Relaxed point defects in TiAlAsO6 (P42nm)

Each is one defect in a periodic cell, named by the atoms that it adds and removes. Nearby atoms may have rearranged, and its site needn't be the most stable one. Unless it was free, the lattice is the bulk crystal's, which may come from another functional.

One interstitial F atom (Al10As10FO60Ti10, charge -1), loosely relaxed in r2SCAN:
91
Lattice="4.4465 0 8.6037 4.4465 -8.893 0 8.893 4.4465 0" pbc="T T T"
O 5.838 -7.482 0.03
O 3.062 -5.867 0.006
O 7.505 -5.825 0.046
Ti 8.903 -4.44 0.002
O 5.819 -3.045 0.007
O 10.266 -3.047 0.002
O 3.069 -1.421 0.002
O 7.5 -1.4 0.009
Ti 4.457 -0.014 0.014
O 5.848 1.401 0.008
O 7.509 3.066 0
Ti 8.919 4.444 0.052
As 6.644 -6.658 1.429
O 5.376 -5.311 1.427
O 9.788 -5.343 1.421
O 3.5 -3.655 1.377
O 12.391 -3.568 1.424
O 7.967 -3.537 1.429
As 2.232 -2.313 1.374
As 6.656 -2.221 1.409
As 11.098 -2.214 1.403
O 5.378 -0.888 1.423
O 9.801 -0.898 1.423
O 8.006 0.912 1.411
As 6.694 2.239 1.39
O 3.499 0.883 1.454
O 9.828 3.546 1.461
O 3.259 -1.598 2.629
O 5.662 -7.422 2.734
O 5.819 1.326 2.674
O 7.539 -5.831 2.775
O 11.918 -5.827 2.778
Al 4.452 -4.453 2.848
Al 8.876 -4.433 2.83
O 5.793 -3.067 2.762
O 10.231 -3.072 2.754
O 11.979 -1.379 2.761
O 7.529 -1.348 2.761
Al 8.896 0.046 2.846
O 10.254 1.37 2.763
Al 13.26 -4.482 2.859
Al 4.383 0.023 2.875
F 2.647 0.062 3.844
Ti 6.73 -6.81 4.307
Ti 10.848 -6.799 4.323
O 5.292 -5.307 4.311
O 9.729 -5.226 4.308
O 8.049 -3.594 4.302
O 12.478 -3.612 4.322
Ti 6.685 -2.196 4.314
Ti 11.1 -2.207 4.31
O 5.219 -0.836 4.332
O 9.717 -0.813 4.306
O 8.025 0.852 4.312
O 12.525 0.851 4.312
Ti 11.196 2.417 4.256
O 9.553 3.488 4.326
O 8.684 -7.58 4.453
O 11.934 -5.764 5.745
O 7.519 -5.717 5.735
As 13.238 -4.517 5.703
As 8.858 -4.438 5.704
O 14.675 -3.18 5.723
O 5.779 -3.128 5.726
O 10.185 -3.121 5.731
O 7.567 -1.283 5.731
O 12.012 -1.318 5.724
As 13.355 -0.007 5.678
As 8.931 0.079 5.69
O 10.26 1.344 5.692
As 4.55 0.047 5.794
O 12.043 3.176 5.793
O 5.975 1.191 5.94
O 9.726 -5.327 7.045
O 8.071 -7.996 7.094
O 14.159 -5.326 7.065
O 8.029 -3.575 7.062
O 12.456 -3.584 7.062
Al 6.688 -2.23 7.135
Al 11.099 -2.219 7.137
Al 15.554 -2.217 7.132
O 5.314 -0.902 7.119
O 14.186 -0.88 7.056
O 9.763 -0.846 7.054
O 8.128 0.91 7.101
O 12.488 0.854 7.054
Al 11.113 2.213 7.125
Al 11.186 -6.644 7.187
Ti 8.914 -4.482 8.595
Ti 13.315 -0.015 8.588
O 14.719 1.375 8.589

One interstitial F atom (Al10As10FO60Ti10, charge +1), loosely relaxed in r2SCAN:
91
Lattice="4.4465 0 8.6037 4.4465 -8.893 0 8.893 4.4465 0" pbc="T T T"
F 5.947 -7.577 0.005
Ti 8.944 -4.408 0.041
O 3.084 -1.393 0.049
Ti 4.476 -0.018 0.02
O 5.844 1.384 0.048
O 7.49 3.031 0.05
Ti 8.791 4.376 0.007
O 7.516 -5.86 0.06
Ti 4.457 -4.39 0.065
O 5.875 -3.054 0.056
O 10.308 -3.012 0.062
O 7.528 -1.387 0.053
Ti 8.893 0.026 0.07
O 10.31 1.396 0.052
O 2.968 -5.634 0.152
O 5.399 -5.401 1.44
As 2.233 -2.205 1.437
As 6.701 -2.221 1.444
O 3.554 0.936 1.45
O 9.805 3.575 1.439
O 9.833 -5.348 1.462
O 3.605 -3.497 1.501
O 8.03 -3.546 1.462
O 12.476 -3.513 1.493
As 11.14 -2.191 1.476
O 5.371 -0.914 1.455
O 9.776 -0.907 1.493
O 7.978 0.912 1.477
As 6.659 2.204 1.454
As 6.818 -6.563 1.554
O 5.887 -7.496 2.792
O 11.995 -5.814 2.8
O 5.869 -3.127 2.791
O 10.297 -3.082 2.813
O 7.563 -1.378 2.796
O 3.08 -1.344 2.786
O 12.003 -1.346 2.823
Al 4.451 -0.011 2.836
O 5.803 1.361 2.798
O 10.251 1.366 2.772
O 7.622 -5.754 2.874
Al 4.486 -4.464 2.886
Al 8.971 -4.426 2.891
Al 13.375 -4.427 2.868
Al 8.903 -0.008 2.885
O 5.37 -0.878 4.246
O 8.097 -8.118 4.327
Ti 6.76 -2.301 4.328
O 8.064 0.818 4.347
O 12.516 0.802 4.328
Ti 6.7 2.217 4.329
Ti 11.116 2.191 4.315
Ti 6.692 -6.719 4.415
O 5.313 -5.288 4.365
O 9.786 -5.28 4.37
O 8.14 -3.615 4.369
O 12.559 -3.596 4.357
Ti 11.154 -2.21 4.366
O 9.746 -0.837 4.353
O 9.784 3.655 4.353
As 4.586 -0.142 5.618
As 13.374 -4.443 5.747
As 8.901 -0.012 5.736
As 13.343 0.022 5.734
O 12.126 2.975 5.683
O 12.063 -5.769 5.753
O 7.606 -5.742 5.777
As 8.965 -4.465 5.764
O 5.784 -3.124 5.757
O 10.255 -3.135 5.785
O 14.665 -3.068 5.833
O 7.609 -1.331 5.76
O 12.05 -1.314 5.786
O 5.751 1.293 5.768
O 10.201 1.304 5.753
O 16.686 -4.1 6.859
Al 11.175 -6.649 7.142
O 9.812 -5.315 7.128
O 14.237 -5.316 7.088
O 8.076 -3.591 7.104
O 12.503 -3.598 7.111
O 5.388 -0.87 7.091
O 9.773 -0.863 7.101
O 14.194 -0.796 7.109
O 8.035 0.857 7.093
O 12.476 0.861 7.105
Al 11.116 2.182 7.15
Al 6.706 -2.229 7.178
Al 11.15 -2.22 7.191
Al 15.509 -2.015 7.252
O 8.224 -7.394 7.598
